Relaxed structures: P63/mmc LaSeF(10-10) on P4/nmm SnO(001)

2 cells of LaSeF(10-10) on 5 of SnO(001), with [1-210] along [120]; the film is strained by +3.6% and +0.9% in the plane and −1.2% along its normal. The learned potential PET-MAD placed the film on the substrate, for up to three pairs of terminations. DFT then relaxed up to 6 Å on each side of the interface, with the rest of the substrate held and the rest of the film rigid, and the same atoms of each slab alone.

The interface (20 F, 20 La, 50 O, 20 Se and 50 Sn atoms), relaxed in r2SCAN+rVV10:
160
Lattice="3.7972 7.5945 0 -7.5945 3.7972 0 0 0 56" pbc="T T F"
Sn -3.802 1.901 6.632
Sn -0.005 1.901 6.632
Sn -3.802 5.698 6.632
Sn -0.005 5.698 6.632
Sn -3.802 9.496 6.632
O -0.006 0.004 7.794
O -1.905 1.902 7.794
O -3.803 3.801 7.794
O -0.006 3.801 7.794
O -5.702 5.699 7.794
O -1.905 5.699 7.794
O 1.892 5.699 7.794
O -3.803 7.598 7.794
O -0.006 7.598 7.794
O -1.905 9.496 7.794
Sn -5.7 3.8 8.946
Sn -1.903 3.8 8.946
Sn 1.894 3.8 8.946
Sn -1.903 7.598 8.946
Sn 1.894 7.598 8.946
Sn -3.797 1.899 11.538
Sn 0 1.899 11.538
Sn -3.797 5.696 11.538
Sn 0 5.696 11.538
Sn -3.797 9.493 11.538
O 0 0 12.689
O -1.899 1.899 12.689
O -3.797 3.797 12.689
O 0 3.797 12.689
O -5.696 5.696 12.689
O -1.899 5.696 12.689
O 1.899 5.696 12.689
O -3.797 7.594 12.689
O 0 7.594 12.689
O -1.899 9.493 12.689
Sn -5.696 3.797 13.841
Sn -1.899 3.797 13.841
Sn 1.899 3.797 13.841
Sn -1.899 7.594 13.841
Sn 1.899 7.594 13.841
Sn -3.797 1.899 16.308
Sn 0 1.899 16.308
Sn -3.797 5.696 16.308
Sn 0 5.696 16.308
Sn -3.797 9.493 16.308
O 0 0 17.46
O -1.899 1.899 17.46
O -3.797 3.797 17.46
O 0 3.797 17.46
O -5.696 5.696 17.46
O -1.899 5.696 17.46
O 1.899 5.696 17.46
O -3.797 7.594 17.46
O 0 7.594 17.46
O -1.899 9.493 17.46
Sn -5.696 3.797 18.612
Sn -1.899 3.797 18.612
Sn 1.899 3.797 18.612
Sn -1.899 7.594 18.612
Sn 1.899 7.594 18.612
Sn -3.797 1.899 21.079
Sn 0 1.899 21.079
Sn -3.797 5.696 21.079
Sn 0 5.696 21.079
Sn -3.797 9.493 21.079
O 0 0 22.231
O -1.899 1.899 22.231
O -3.797 3.797 22.231
O 0 3.797 22.231
O -5.696 5.696 22.231
O -1.899 5.696 22.231
O 1.899 5.696 22.231
O -3.797 7.594 22.231
O 0 7.594 22.231
O -1.899 9.493 22.231
Sn -5.696 3.797 23.382
Sn -1.899 3.797 23.382
Sn 1.899 3.797 23.382
Sn -1.899 7.594 23.382
Sn 1.899 7.594 23.382
Sn -0.003 1.866 25.885
Sn -3.795 5.728 25.886
Sn -0.013 5.703 25.861
Sn -3.797 9.492 25.882
Sn 0.012 9.483 25.863
O -3.765 3.806 26.99
O -0.027 3.787 26.99
O -5.697 5.697 27.024
O 1.874 5.672 26.996
O 0 7.593 27.012
O -1.876 9.512 26.997
O -1.897 1.863 27.055
O -1.901 5.73 27.054
O -3.789 7.618 27.064
O -3.805 11.367 27.063
Sn -1.897 3.797 28.112
Sn -5.668 3.789 28.198
Sn 1.874 3.804 28.202
Sn -1.885 7.633 28.186
Sn 1.886 7.553 28.184
F -3.003 1.919 30.297
F -0.776 5.669 30.296
La -1.889 3.793 31.541
La 0.01 7.59 31.492
Se -0.924 0.958 32.579
Se -2.854 6.627 32.58
Se -4.767 2.867 32.672
Se 0.989 4.718 32.672
La -5.687 5.691 33.844
F 0.01 7.59 33.84
La -3.788 9.488 33.842
F -1.889 3.792 33.88
La -2.852 1.894 35.028
F -6.667 3.802 35.044
La -0.926 5.691 35.028
F -4.706 7.58 35.044
Se 0.025 2.839 36.238
Se -3.804 4.745 36.238
Se 1.917 6.633 36.23
Se -1.898 8.546 36.23
F -2.839 1.893 37.428
F -0.94 5.69 37.428
La -6.635 3.792 37.456
La -4.737 7.59 37.456
La -1.889 3.792 38.621
F -5.686 5.691 38.649
La 0.01 7.589 38.621
F -3.787 9.489 38.649
Se -0.937 0.949 39.838
Se -4.736 2.843 39.838
Se 0.962 4.747 39.838
Se -2.837 6.64 39.838
F -1.889 3.791 41.027
F 0.009 7.589 41.027
La -5.686 5.691 41.055
La -3.787 9.488 41.055
La -2.838 1.894 42.22
F -6.635 3.793 42.248
La -0.939 5.691 42.22
F -4.737 7.59 42.248
Se -0.001 2.849 43.433
Se -3.777 4.731 43.433
Se 1.897 6.646 43.433
Se -1.879 8.529 43.433
F -2.844 1.896 44.623
F -0.945 5.693 44.623
La -6.637 3.799 44.656
La -4.739 7.596 44.656
La -1.896 3.793 45.84
F -5.686 5.694 45.838
La 0.003 7.59 45.84
F -3.787 9.492 45.838
Se -0.951 0.959 47.01
Se -4.731 2.84 47.006
Se 0.948 4.756 47.01
Se -2.832 6.637 47.006
La -5.696 5.684 48.177
La -3.798 9.481 48.177
F -6.649 3.784 49.356
F -4.75 7.581 49.356

The strained slab of P63/mmc LaSeF(10-10) alone (20 F, 20 La and 20 Se atoms), relaxed in r2SCAN+rVV10:
60
Lattice="3.7972 7.5945 0 -7.5945 3.7972 0 0 0 33.6" pbc="T T F"
F -2.847 1.872 7.279
F -0.942 5.68 7.279
La -1.89 3.781 8.471
La 0.008 7.579 8.473
Se -0.921 0.931 9.596
Se -4.751 2.845 9.599
Se 0.978 4.729 9.598
Se -2.852 6.644 9.599
F -1.887 3.787 10.797
La -5.684 5.688 10.812
F 0.011 7.584 10.802
La -3.786 9.485 10.812
La -2.837 1.889 11.986
F -6.631 3.789 12.008
La -0.937 5.685 11.986
F -4.733 7.586 12.008
Se 0.024 2.835 13.191
Se -3.793 4.743 13.191
Se 1.923 6.632 13.191
Se -1.894 8.54 13.191
F -2.833 1.89 14.388
La -6.63 3.79 14.416
F -0.935 5.687 14.388
La -4.731 7.587 14.416
La -1.883 3.789 15.581
F -5.681 5.688 15.609
La 0.015 7.587 15.581
F -3.782 9.486 15.609
Se -0.931 0.947 16.798
Se -4.731 2.84 16.798
Se 0.967 4.744 16.798
Se -2.832 6.638 16.798
F -1.884 3.789 17.987
La -5.681 5.688 18.015
F 0.014 7.586 17.987
La -3.782 9.485 18.015
La -2.833 1.891 19.18
F -6.63 3.79 19.208
La -0.934 5.688 19.18
F -4.731 7.587 19.208
Se 0.004 2.846 20.393
Se -3.772 4.729 20.394
Se 1.903 6.644 20.393
Se -1.873 8.526 20.394
F -2.839 1.893 21.583
La -6.632 3.796 21.616
F -0.94 5.69 21.583
La -4.734 7.593 21.616
La -1.891 3.79 22.801
F -5.68 5.691 22.798
La 0.008 7.588 22.801
F -3.782 9.489 22.798
Se -0.946 0.956 23.97
Se -4.725 2.837 23.966
Se 0.953 4.753 23.97
Se -2.827 6.634 23.966
La -5.691 5.681 25.137
La -3.792 9.478 25.137
F -6.644 3.781 26.317
F -4.745 7.578 26.317
